Relaxed structures from a DFT study of tBuOH adsorbed on bare α-Al2O3(0001)

They can include metastable forms and reference structures, such as a clean host or a free molecule. Learned potentials proposed many of the starting structures, and made any amorphous part.

A slab (Al56C4H10O85), relaxed in r2SCAN+rVV10 with the first 35 atoms held:
155
Lattice="12.5758 0 0 -6.2879 10.891 0 0 0 28" pbc="T T F"
Al 0.001 0 5
Al 8.085 1.556 5
Al 3.594 3.112 5
Al -0.897 4.668 5
Al 7.187 6.224 5
Al 2.696 7.78 5
Al -1.796 9.335 5
O 11.002 0.59 5.137
O 1.299 1.069 5.137
O 3.871 1.453 5.137
O 6.511 2.146 5.137
O 9.383 2.625 5.137
O -0.621 3.009 5.137
O 2.019 3.702 5.137
O 4.892 4.181 5.137
O 7.464 4.565 5.137
O -2.472 5.258 5.137
O 0.401 5.737 5.137
O 2.972 6.121 5.137
O 5.612 6.814 5.137
O -4.091 7.293 5.137
O -1.519 7.677 5.137
O 1.121 8.369 5.137
O 3.994 8.848 5.137
O 6.565 9.233 5.137
O -3.37 9.925 5.137
O -0.498 10.404 5.137
O 2.074 10.789 5.137
Al 5.391 1.038 6.002
Al 0.899 2.594 6.002
Al 8.984 4.149 6.002
Al 4.492 5.705 6.002
Al 0.001 7.261 6.002
Al -4.49 8.817 6.002
Al 3.594 10.373 6.002
Al 2.698 0.519 6.284
Al 10.779 2.075 6.284
Al 6.288 3.629 6.284
Al 1.797 5.187 6.284
Al -2.693 6.743 6.283
Al 5.39 8.299 6.284
Al 0.898 9.856 6.284
O 4.275 0.061 7.279
O 6.794 0.56 7.278
O 9.593 0.935 7.284
O -0.216 1.618 7.284
O 2.295 2.119 7.277
O 5.103 2.492 7.278
O 7.875 3.178 7.277
O 10.388 3.674 7.283
O 0.611 4.046 7.282
O 3.378 4.728 7.283
O 5.895 5.23 7.282
O 8.697 5.604 7.284
O -1.112 6.284 7.282
O 1.405 6.783 7.284
O 4.204 7.157 7.284
O 6.971 7.841 7.285
O -3.089 8.34 7.281
O -0.285 8.707 7.277
O 2.481 9.397 7.283
O 4.996 9.896 7.284
O -4.781 10.27 7.283
Al -0.001 0.002 8.18
Al 8.08 1.56 8.176
Al 3.594 3.104 8.173
Al -0.896 4.669 8.179
Al 7.188 6.223 8.18
Al 2.695 7.781 8.18
Al -1.789 9.337 8.173
Al 5.392 1.036 8.609
Al 0.9 2.594 8.577
Al 8.985 4.149 8.578
Al 4.491 5.702 8.575
Al 0.002 7.263 8.582
Al -4.488 8.819 8.575
Al 3.589 10.376 8.582
O 8.373 0.105 9.483
O 11.174 0.475 9.481
O 1.116 0.983 9.489
O 3.866 1.67 9.453
O 6.702 2.042 9.453
O 9.203 2.54 9.484
O -0.603 3.214 9.484
O 2.185 3.583 9.488
O 4.708 4.092 9.479
O 7.48 4.771 9.483
O -2.301 5.142 9.484
O 0.217 5.645 9.481
O 2.99 6.323 9.486
O 5.779 6.694 9.486
O 8.299 7.206 9.484
O -1.504 7.879 9.48
O 1.292 8.255 9.485
O 3.807 8.759 9.48
O 6.583 9.438 9.486
O -3.203 9.809 9.477
O -0.682 10.292 9.456
Al 2.72 0.522 10.475
Al 10.774 2.074 10.479
Al 6.285 3.607 10.472
Al 1.802 5.182 10.48
Al -2.688 6.749 10.478
Al 5.387 8.3 10.48
Al 0.881 9.875 10.487
Al 0.005 0.002 10.764
Al 8.06 1.551 10.761
Al 3.615 3.091 10.753
Al -0.893 4.67 10.762
Al 7.186 6.217 10.763
Al 2.688 7.789 10.761
Al -1.786 9.354 10.752
O 6.934 0.463 11.616
O 9.594 1.146 11.624
O -0.401 1.524 11.625
O 2.487 2 11.641
O 5.13 2.666 11.595
O 7.686 3.083 11.625
O -2.009 3.559 11.625
O 0.627 4.255 11.625
O 3.202 4.621 11.624
O 6.068 5.104 11.628
O 8.71 5.813 11.623
O -1.296 6.193 11.625
O 1.579 6.669 11.626
O 4.211 7.371 11.622
O 6.783 7.744 11.621
O -2.906 8.235 11.62
O -0.278 8.925 11.632
O 2.288 9.311 11.627
O 5.168 9.786 11.624
O -4.76 10.48 11.629
O -2.178 10.876 11.594
Al 0.904 2.592 11.687
Al 8.991 4.151 11.699
Al 4.492 5.708 11.684
Al 0.003 7.264 11.732
Al -4.489 8.814 11.688
Al 3.59 10.378 11.734
Al 5.385 1.036 12.075
H 6.448 3.153 13.744
H 3.939 3.362 13.805
H 4.118 0.514 13.937
O 4.997 0.925 13.915
H 7.255 1.908 14.719
C 6.447 2.643 14.709
C 3.948 2.931 14.807
C 5.114 1.975 14.97
H 2.996 2.42 14.973
H 6.637 3.377 15.493
H 4.029 3.734 15.542
C 5.082 1.241 16.296
H 5.905 0.529 16.363
H 4.139 0.702 16.423
H 5.17 1.957 17.114

A slab (Al56C4H10O85), relaxed in r2SCAN+rVV10 with the first 35 atoms held:
155
Lattice="12.5758 0 0 -6.2879 10.891 0 0 0 28" pbc="T T F"
Al 0.001 0 5
Al 8.085 1.556 5
Al 3.594 3.112 5
Al -0.897 4.668 5
Al 7.187 6.224 5
Al 2.696 7.78 5
Al -1.796 9.335 5
O 11.002 0.59 5.137
O 1.299 1.069 5.137
O 3.871 1.453 5.137
O 6.511 2.146 5.137
O 9.383 2.625 5.137
O -0.621 3.009 5.137
O 2.019 3.702 5.137
O 4.892 4.181 5.137
O 7.464 4.565 5.137
O -2.472 5.258 5.137
O 0.401 5.737 5.137
O 2.972 6.121 5.137
O 5.612 6.814 5.137
O -4.091 7.293 5.137
O -1.519 7.677 5.137
O 1.121 8.369 5.137
O 3.994 8.848 5.137
O 6.565 9.233 5.137
O -3.37 9.925 5.137
O -0.498 10.404 5.137
O 2.074 10.789 5.137
Al 5.391 1.038 6.002
Al 0.899 2.594 6.002
Al 8.984 4.149 6.002
Al 4.492 5.705 6.002
Al 0.001 7.261 6.002
Al -4.49 8.817 6.002
Al 3.594 10.373 6.002
Al 2.694 0.52 6.284
Al 10.782 2.074 6.284
Al 6.289 3.631 6.283
Al 1.796 5.185 6.284
Al -2.694 6.742 6.283
Al 5.391 8.299 6.284
Al 0.899 9.854 6.283
O 4.278 0.061 7.282
O 6.792 0.561 7.283
O 9.593 0.934 7.283
O -0.216 1.617 7.278
O 2.302 2.115 7.278
O 5.102 2.492 7.282
O 7.867 3.173 7.284
O 10.379 3.674 7.276
O 0.612 4.048 7.278
O 3.383 4.734 7.277
O 5.895 5.229 7.283
O 8.694 5.602 7.282
O -1.113 6.285 7.282
O 1.404 6.786 7.284
O 4.205 7.158 7.284
O 6.971 7.839 7.282
O -3.087 8.338 7.284
O -0.287 8.713 7.285
O 2.479 9.397 7.284
O 4.996 9.896 7.283
O -4.777 10.263 7.277
Al 0.007 0.003 8.177
Al 8.086 1.556 8.179
Al 3.588 3.116 8.174
Al -0.899 4.66 8.172
Al 7.188 6.224 8.179
Al 2.698 7.78 8.18
Al -1.797 9.336 8.18
Al 5.387 1.039 8.575
Al 0.898 2.592 8.609
Al 8.983 4.148 8.579
Al 4.492 5.705 8.578
Al 0.001 7.257 8.576
Al -4.492 8.817 8.581
Al 3.598 10.375 8.581
O 8.377 0.104 9.48
O 11.174 0.477 9.48
O 1.114 0.957 9.456
O 3.887 1.658 9.479
O 6.677 2.029 9.485
O 9.197 2.536 9.485
O -0.627 3.227 9.452
O 2.209 3.597 9.454
O 4.708 4.097 9.486
O 7.478 4.769 9.483
O -2.307 5.144 9.481
O 0.216 5.648 9.481
O 2.989 6.323 9.489
O 5.782 6.698 9.484
O 8.299 7.201 9.481
O -1.501 7.88 9.486
O 1.289 8.25 9.488
O 3.807 8.757 9.481
O 6.581 9.435 9.483
O -3.199 9.809 9.483
O -0.684 10.318 9.484
Al 2.679 0.534 10.477
Al 10.804 2.079 10.481
Al 6.282 3.63 10.48
Al 1.788 5.16 10.477
Al -2.693 6.736 10.479
Al 5.393 8.308 10.479
Al 0.901 9.855 10.479
Al -0.885 4.648 10.749
Al 0.008 0.027 10.763
Al 8.094 1.556 10.761
Al 3.569 3.106 10.754
Al 7.186 6.226 10.762
Al 2.695 7.774 10.764
Al -1.802 9.34 10.763
O 6.971 0.447 11.621
O 9.612 1.144 11.627
O -0.38 1.552 11.607
O 2.447 2.007 11.598
O 5.099 2.699 11.624
O 7.679 3.077 11.624
O -2.017 3.561 11.627
O 0.624 4.22 11.602
O 3.187 4.628 11.637
O 6.069 5.114 11.624
O 8.705 5.811 11.626
O -1.295 6.176 11.624
O 1.574 6.66 11.63
O 4.216 7.367 11.625
O 6.785 7.748 11.625
O -2.915 8.224 11.625
O -0.278 8.924 11.621
O 2.298 9.302 11.624
O 5.177 9.792 11.622
O -4.768 10.481 11.633
O -2.203 10.864 11.626
Al 5.392 1.039 11.687
Al 8.979 4.148 11.704
Al 4.49 5.703 11.69
Al -0.004 7.26 11.687
Al -4.492 8.819 11.726
Al 3.598 10.374 11.733
Al 0.899 2.591 12.075
H -0.814 4.258 13.78
H 1.538 5.179 13.771
O 1.231 2.547 13.928
H 2.171 2.326 14.008
C -0.644 3.775 14.743
H -1.199 2.835 14.765
C 1.663 4.785 14.781
H 2.725 4.577 14.942
C 0.832 3.532 14.977
H -1.026 4.427 15.53
H 1.357 5.543 15.505
C 1.1 2.855 16.307
H 0.521 1.935 16.396
H 2.16 2.618 16.42
H 0.821 3.524 17.122

A slab (Al56C4H10O85), relaxed in r2SCAN+rVV10 with the first 35 atoms held:
155
Lattice="12.5758 0 0 -6.2879 10.891 0 0 0 28" pbc="T T F"
Al 0.001 0 5
Al 8.085 1.556 5
Al 3.594 3.112 5
Al -0.897 4.668 5
Al 7.187 6.224 5
Al 2.696 7.78 5
Al -1.796 9.335 5
O 11.002 0.59 5.137
O 1.299 1.069 5.137
O 3.871 1.453 5.137
O 6.511 2.146 5.137
O 9.383 2.625 5.137
O -0.621 3.009 5.137
O 2.019 3.702 5.137
O 4.892 4.181 5.137
O 7.464 4.565 5.137
O -2.472 5.258 5.137
O 0.401 5.737 5.137
O 2.972 6.121 5.137
O 5.612 6.814 5.137
O -4.091 7.293 5.137
O -1.519 7.677 5.137
O 1.121 8.369 5.137
O 3.994 8.848 5.137
O 6.565 9.233 5.137
O -3.37 9.925 5.137
O -0.498 10.404 5.137
O 2.074 10.789 5.137
Al 5.391 1.038 6.002
Al 0.899 2.594 6.002
Al 8.984 4.149 6.002
Al 4.492 5.705 6.002
Al 0.001 7.261 6.002
Al -4.49 8.817 6.002
Al 3.594 10.373 6.002
Al 2.695 0.521 6.284
Al 10.782 2.075 6.284
Al 6.288 3.631 6.284
Al 1.797 5.185 6.285
Al -2.694 6.742 6.284
Al 5.391 8.299 6.284
Al 0.899 9.854 6.283
O 4.277 0.06 7.284
O 6.793 0.56 7.284
O 9.592 0.935 7.283
O -0.217 1.618 7.278
O 2.303 2.116 7.278
O 5.103 2.49 7.282
O 7.868 3.174 7.284
O 10.379 3.675 7.277
O 0.612 4.048 7.277
O 3.383 4.734 7.277
O 5.896 5.23 7.282
O 8.694 5.603 7.283
O -1.114 6.285 7.284
O 1.403 6.785 7.283
O 4.205 7.16 7.284
O 6.972 7.841 7.282
O -3.088 8.339 7.284
O -0.287 8.713 7.284
O 2.481 9.397 7.284
O 4.998 9.896 7.283
O -4.777 10.263 7.277
Al 0.008 0.004 8.175
Al 8.084 1.557 8.18
Al 3.589 3.116 8.175
Al -0.897 4.661 8.174
Al 7.186 6.225 8.179
Al 2.696 7.778 8.179
Al -1.795 9.334 8.18
Al 5.387 1.039 8.578
Al 0.9 2.594 8.609
Al 8.983 4.151 8.576
Al 4.491 5.705 8.582
Al 0.001 7.257 8.58
Al -4.491 8.818 8.577
Al 3.598 10.374 8.576
O 8.381 0.103 9.486
O 11.172 0.474 9.478
O 1.116 0.955 9.452
O 3.886 1.658 9.478
O 6.681 2.029 9.482
O 9.199 2.539 9.487
O -0.627 3.23 9.45
O 2.208 3.598 9.456
O 4.71 4.093 9.481
O 7.479 4.77 9.485
O -2.309 5.142 9.488
O 0.215 5.646 9.481
O 2.986 6.327 9.484
O 5.784 6.7 9.481
O 8.3 7.205 9.484
O -1.504 7.882 9.483
O 1.292 8.253 9.482
O 3.81 8.762 9.486
O 6.587 9.435 9.49
O -3.205 9.809 9.49
O -0.685 10.315 9.485
Al 2.681 0.539 10.477
Al 10.806 2.082 10.47
Al 6.279 3.63 10.478
Al 1.79 5.163 10.483
Al -2.691 6.739 10.481
Al 5.393 8.305 10.481
Al 0.899 9.852 10.479
Al 0.01 0.029 10.757
Al 8.091 1.558 10.763
Al 3.571 3.109 10.756
Al -0.88 4.651 10.755
Al 7.183 6.226 10.763
Al 2.693 7.771 10.761
Al -1.799 9.339 10.764
O 6.968 0.447 11.623
O 9.616 1.146 11.627
O -0.374 1.561 11.582
O 2.448 2.008 11.596
O 5.103 2.7 11.62
O 7.679 3.079 11.623
O -2.014 3.56 11.635
O 0.627 4.225 11.61
O 3.19 4.632 11.631
O 6.066 5.115 11.625
O 8.704 5.814 11.625
O -1.295 6.179 11.626
O 1.575 6.663 11.627
O 4.216 7.367 11.626
O 6.783 7.749 11.626
O -2.914 8.226 11.625
O -0.278 8.919 11.624
O 2.294 9.299 11.622
O 5.179 9.796 11.624
O -4.771 10.489 11.647
O -2.202 10.863 11.629
Al 5.39 1.04 11.709
Al 8.98 4.152 11.683
Al 4.489 5.704 11.73
Al -0.001 7.256 11.724
Al -4.492 8.822 11.686
Al 3.595 10.371 11.694
Al 0.907 2.599 12.066
H 11.037 1.647 13.768
H -0.961 4.066 13.828
O 1.076 2.384 13.927
H 1.597 1.581 14.072
H 11.955 0.471 14.726
C 11.525 1.476 14.729
C -0.507 3.932 14.812
H 0.296 4.661 14.93
C 0.02 2.522 14.978
H 10.781 1.527 15.525
H -1.268 4.118 15.571
C 0.732 2.324 16.303
H 1.15 1.317 16.377
H 1.534 3.053 16.423
H 0.022 2.448 17.121

A slab (Al56C4H10O85), relaxed in r2SCAN+rVV10 with the first 35 atoms held:
155
Lattice="12.5758 0 0 -6.2879 10.891 0 0 0 28" pbc="T T F"
Al 0.001 0 5
Al 8.085 1.556 5
Al 3.594 3.112 5
Al -0.897 4.668 5
Al 7.187 6.224 5
Al 2.696 7.78 5
Al -1.796 9.335 5
O 11.002 0.59 5.137
O 1.299 1.069 5.137
O 3.871 1.453 5.137
O 6.511 2.146 5.137
O 9.383 2.625 5.137
O -0.621 3.009 5.137
O 2.019 3.702 5.137
O 4.892 4.181 5.137
O 7.464 4.565 5.137
O -2.472 5.258 5.137
O 0.401 5.737 5.137
O 2.972 6.121 5.137
O 5.612 6.814 5.137
O -4.091 7.293 5.137
O -1.519 7.677 5.137
O 1.121 8.369 5.137
O 3.994 8.848 5.137
O 6.565 9.233 5.137
O -3.37 9.925 5.137
O -0.498 10.404 5.137
O 2.074 10.789 5.137
Al 5.391 1.038 6.002
Al 0.899 2.594 6.002
Al 8.984 4.149 6.002
Al 4.492 5.705 6.002
Al 0.001 7.261 6.002
Al -4.49 8.817 6.002
Al 3.594 10.373 6.002
Al 2.694 0.521 6.284
Al 10.782 2.075 6.285
Al 6.289 3.631 6.284
Al 1.796 5.185 6.284
Al -2.694 6.741 6.284
Al 5.391 8.299 6.284
Al 0.9 9.854 6.283
O 4.278 0.061 7.283
O 6.792 0.562 7.284
O 9.593 0.933 7.283
O -0.216 1.617 7.278
O 2.302 2.115 7.278
O 5.102 2.492 7.283
O 7.867 3.172 7.284
O 10.379 3.674 7.277
O 0.611 4.048 7.279
O 3.383 4.734 7.277
O 5.894 5.228 7.282
O 8.694 5.602 7.282
O -1.113 6.285 7.281
O 1.404 6.786 7.284
O 4.205 7.158 7.284
O 6.971 7.838 7.283
O -3.087 8.338 7.284
O -0.287 8.714 7.285
O 2.48 9.397 7.283
O 4.997 9.896 7.284
O -4.777 10.262 7.277
Al 0.007 0.003 8.176
Al 8.087 1.556 8.18
Al 3.587 3.116 8.174
Al -0.899 4.661 8.174
Al 7.187 6.222 8.179
Al 2.698 7.781 8.18
Al -1.797 9.335 8.18
Al 5.388 1.04 8.575
Al 0.897 2.593 8.609
Al 8.984 4.147 8.582
Al 4.492 5.704 8.577
Al 0.001 7.258 8.576
Al -4.492 8.816 8.578
Al 3.599 10.375 8.582
O 8.377 0.104 9.48
O 11.175 0.476 9.483
O 1.113 0.955 9.452
O 3.885 1.657 9.479
O 6.676 2.029 9.486
O 9.198 2.534 9.485
O -0.626 3.225 9.456
O 2.209 3.597 9.454
O 4.707 4.096 9.488
O 7.476 4.77 9.481
O -2.305 5.144 9.48
O 0.216 5.65 9.478
O 2.989 6.322 9.489
O 5.781 6.696 9.484
O 8.3 7.202 9.484
O -1.501 7.882 9.484
O 1.29 8.251 9.487
O 3.808 8.757 9.481
O 6.582 9.432 9.484
O -3.2 9.808 9.483
O -0.685 10.32 9.486
Al 2.677 0.534 10.471
Al 10.807 2.079 10.487
Al 6.282 3.629 10.48
Al 1.787 5.164 10.476
Al -2.691 6.734 10.478
Al 5.392 8.304 10.479
Al 0.903 9.856 10.48
Al 0.009 0.024 10.759
Al 8.097 1.558 10.761
Al 3.565 3.105 10.754
Al -0.886 4.649 10.753
Al 7.186 6.219 10.762
Al 2.695 7.774 10.764
Al -1.801 9.34 10.763
O 6.973 0.448 11.622
O 9.615 1.143 11.627
O -0.371 1.544 11.614
O 2.439 2.005 11.596
O 5.096 2.697 11.625
O 7.682 3.078 11.626
O -2.012 3.558 11.632
O 0.627 4.228 11.596
O 3.185 4.627 11.641
O 6.067 5.11 11.625
O 8.706 5.806 11.625
O -1.295 6.179 11.62
O 1.575 6.662 11.629
O 4.216 7.366 11.625
O 6.782 7.741 11.625
O -2.912 8.222 11.623
O -0.277 8.925 11.621
O 2.299 9.303 11.624
O 5.179 9.79 11.624
O -4.765 10.473 11.624
O -2.206 10.864 11.628
Al 5.393 1.036 11.685
Al 8.985 4.146 11.731
Al 4.488 5.701 11.688
Al -0.002 7.261 11.688
Al -4.493 8.809 11.698
Al 3.6 10.373 11.733
Al 0.899 2.597 12.075
H 2.239 0.623 13.727
H 3.629 2.717 13.838
O 0.983 2.971 13.919
H 1.051 3.937 13.958
H 0.744 0.503 14.678
C 1.778 0.856 14.689
C 3.234 2.904 14.837
C 1.832 2.342 14.974
H 3.243 3.982 15.018
H 2.317 0.324 15.474
H 3.889 2.436 15.574
H 0.166 2.321 16.343
C 1.186 2.701 16.298
H 1.168 3.783 16.446
H 1.759 2.261 17.116
